Relaxed structures from a DFT study of CF3COOH adsorbed on a free monolayer of MoS2

They can include metastable forms and reference structures, such as a clean host or a free molecule. Learned potentials proposed many of the starting structures, and made any amorphous part.

A slab (2 C, 3 F, 1 H, 16 Mo, 2 O and 32 S atoms), relaxed in r2SCAN+rVV10 with the first atom held:
56
Lattice="12.6927 0 0 -6.3464 10.9922 0 0 0 24" pbc="T T F"
S 1.587 0.916 5
S 4.761 0.915 4.998
S 7.933 0.916 4.996
S 11.107 0.916 4.994
S 0 3.663 4.998
S 3.176 3.664 4.995
S 6.35 3.664 4.997
S 9.521 3.665 4.996
S -1.586 6.412 4.998
S 1.587 6.413 4.996
S 4.763 6.413 4.995
S 7.936 6.412 4.998
S -3.171 9.159 4.999
S 0 9.16 4.998
S 3.174 9.161 4.995
S 6.349 9.16 4.996
Mo 9.521 1.832 6.55
Mo 3.175 7.328 6.55
Mo 4.761 10.077 6.55
Mo -0.002 1.83 6.554
Mo 3.176 1.834 6.552
Mo 6.348 1.832 6.553
Mo -1.587 4.58 6.553
Mo 1.59 4.581 6.551
Mo 4.762 4.581 6.55
Mo 7.935 4.58 6.553
Mo -3.171 7.327 6.555
Mo 0.002 7.327 6.553
Mo 6.348 7.328 6.552
Mo -4.758 10.074 6.554
Mo -1.585 10.076 6.554
Mo 1.588 10.076 6.552
S 1.589 0.915 8.107
S 4.761 0.917 8.109
S 7.936 0.916 8.107
S 11.102 0.913 8.106
S 0.001 3.664 8.1
S 3.177 3.668 8.106
S 6.348 3.665 8.108
S 9.521 3.662 8.109
S -1.584 6.411 8.111
S 1.591 6.413 8.107
S 4.761 6.413 8.106
S 7.934 6.411 8.109
S -3.171 9.159 8.11
S 0.003 9.159 8.109
S 3.175 9.16 8.106
S 6.346 9.16 8.108
H 1.966 1.764 10.835
O -0.365 1.724 11.016
O 1.693 2.658 11.102
F 0.59 5.044 11.083
C 0.363 2.658 11.184
F -1.41 4.219 11.197
C -0.151 4.056 11.596
F -0.112 4.157 12.934

A slab (2 C, 3 F, 1 H, 16 Mo, 2 O and 32 S atoms), relaxed in r2SCAN+rVV10 with the first atom held:
56
Lattice="12.6927 0 0 -6.3464 10.9922 0 0 0 24" pbc="T T F"
S 1.587 0.916 5
S 4.759 0.916 4.999
S 7.931 0.916 4.996
S 11.106 0.917 4.996
S -0.001 3.665 4.995
S 3.172 3.664 4.998
S 6.345 3.664 4.996
S 9.518 3.666 4.994
S -1.587 6.414 4.996
S 1.585 6.413 4.997
S 4.758 6.412 4.995
S 7.934 6.413 4.994
S -3.174 9.161 4.998
S -0.001 9.162 4.999
S 3.172 9.16 4.996
S 6.347 9.16 4.993
Mo 9.516 1.835 6.55
Mo 7.932 4.581 6.55
Mo 6.346 7.328 6.548
Mo 4.76 10.073 6.549
Mo -0.001 1.835 6.552
Mo 3.174 1.833 6.554
Mo 6.346 1.833 6.553
Mo -1.588 4.581 6.55
Mo 1.585 4.581 6.551
Mo 4.759 4.581 6.552
Mo -3.174 7.329 6.552
Mo -0.001 7.329 6.553
Mo 3.172 7.329 6.551
Mo -4.762 10.074 6.554
Mo -1.588 10.077 6.554
Mo 1.587 10.077 6.553
S 1.586 0.916 8.109
S 4.76 0.917 8.109
S 7.933 0.918 8.109
S 11.102 0.915 8.097
S -0.002 3.667 8.107
S 3.172 3.666 8.108
S 6.347 3.666 8.107
S 9.517 3.667 8.105
S -1.588 6.412 8.107
S 1.586 6.413 8.107
S 4.76 6.414 8.106
S 7.931 6.412 8.106
S -3.175 9.159 8.109
S 0 9.161 8.109
S 3.175 9.16 8.108
S 6.345 9.155 8.105
H 0.879 1.542 10.834
F 10.058 2.11 11.047
O 6.026 10.537 11.046
O -0.025 1.787 11.093
C 11.964 0.66 11.192
F 3.357 10.971 11.2
C 10.502 0.97 11.587
F 10.426 1.082 12.922

A slab (2 C, 3 F, 1 H, 16 Mo, 2 O and 32 S atoms), relaxed in r2SCAN+rVV10 with the first atom held:
56
Lattice="12.6927 0 0 -6.3464 10.9922 0 0 0 24" pbc="T T F"
S 1.587 0.916 5
S 4.759 0.917 4.998
S 7.931 0.916 4.996
S 11.105 0.917 4.995
S -0.001 3.664 4.995
S 3.174 3.664 4.993
S 6.346 3.664 4.994
S 9.518 3.665 4.993
S -1.588 6.415 4.996
S 1.586 6.414 4.995
S 4.76 6.415 4.994
S 7.933 6.414 4.996
S -3.174 9.161 4.999
S -0.001 9.161 4.998
S 3.172 9.162 4.996
S 6.347 9.161 4.997
Mo -1.59 4.582 6.549
Mo 1.59 4.582 6.549
Mo 4.76 4.581 6.547
Mo 7.932 4.581 6.55
Mo -0.003 1.832 6.551
Mo 3.174 1.836 6.554
Mo 6.346 1.833 6.552
Mo 9.518 1.833 6.55
Mo -3.173 7.329 6.553
Mo 0 7.328 6.553
Mo 3.173 7.329 6.551
Mo 6.346 7.329 6.552
Mo -4.76 10.075 6.554
Mo -1.587 10.077 6.554
Mo 1.586 10.077 6.553
Mo 4.758 10.077 6.551
S 1.586 0.917 8.109
S 4.76 0.919 8.109
S 7.933 0.918 8.107
S 11.103 0.917 8.107
S -0.001 3.669 8.096
S 3.178 3.669 8.104
S 6.345 3.666 8.106
S 9.517 3.665 8.105
S -1.588 6.411 8.109
S 1.588 6.412 8.108
S 4.759 6.412 8.106
S 7.932 6.411 8.107
S -3.173 9.16 8.109
S 0 9.16 8.109
S 3.172 9.16 8.107
S 6.344 9.16 8.108
H 0.66 1.22 10.839
O 1.823 3.239 11.041
F -1.543 4.016 11.049
O 0.007 1.893 11.095
C 0.65 3.056 11.188
F 0.147 5.362 11.184
C -0.329 4.185 11.581
F -0.457 4.206 12.916

A slab (2 C, 3 F, 1 H, 16 Mo, 2 O and 32 S atoms), relaxed in r2SCAN+rVV10 with the first atom held:
56
Lattice="12.6927 0 0 -6.3464 10.9922 0 0 0 24" pbc="T T F"
S 1.587 0.916 5
S 4.763 0.918 5.004
S 7.935 0.919 5.001
S 11.107 0.918 5
S 0.001 3.667 5.002
S 3.175 3.666 5.003
S 6.35 3.667 5.004
S 9.521 3.667 5.003
S -1.585 6.413 5.001
S 1.589 6.412 5.001
S 4.763 6.413 5.003
S 7.935 6.413 5.004
S -3.17 9.161 5.003
S 0.002 9.161 4.998
S 3.175 9.161 5
S 6.348 9.16 5.001
Mo 0.001 1.834 6.555
Mo 3.172 1.833 6.556
Mo 6.351 1.835 6.558
Mo 9.521 1.834 6.557
Mo -1.585 4.582 6.558
Mo 1.588 4.582 6.558
Mo 4.762 4.581 6.559
Mo 7.935 4.583 6.56
Mo -3.17 7.327 6.558
Mo 0.002 7.33 6.555
Mo 3.175 7.329 6.557
Mo 6.349 7.33 6.559
Mo -4.76 10.078 6.556
Mo -1.581 10.076 6.558
Mo 1.588 10.077 6.554
Mo 4.761 10.078 6.555
S 1.584 0.917 8.111
S 4.763 0.919 8.111
S 7.936 0.915 8.113
S 11.108 0.917 8.111
S 0.001 3.665 8.113
S 3.174 3.665 8.113
S 6.349 3.666 8.115
S 9.522 3.665 8.114
S -1.583 6.414 8.114
S 1.588 6.415 8.112
S 4.761 6.414 8.114
S 7.936 6.415 8.116
S -3.171 9.162 8.105
S 0.007 9.159 8.11
S 3.175 9.162 8.111
S 6.346 9.163 8.112
H 3.87 0.857 10.834
O -1.298 9.837 11.017
O 3.226 0.181 11.104
F -4.658 9.041 11.088
F -2.959 7.704 11.211
C -2.469 10.014 11.187
C -3.435 8.883 11.604
F -3.544 8.874 12.941

The free adsorbate (2 C, 3 F, 1 H and 2 O atoms), relaxed in r2SCAN+rVV10:
8
pbc="F F F"
O 1.287 0.799 -0.107
C 0.54 -0.302 -0.227
O 0.905 -1.374 -0.606
C -0.905 0.004 0.224
F -0.924 0.3 1.532
F -1.402 1.05 -0.448
F -1.687 -1.046 0.016
H 2.188 0.57 -0.383
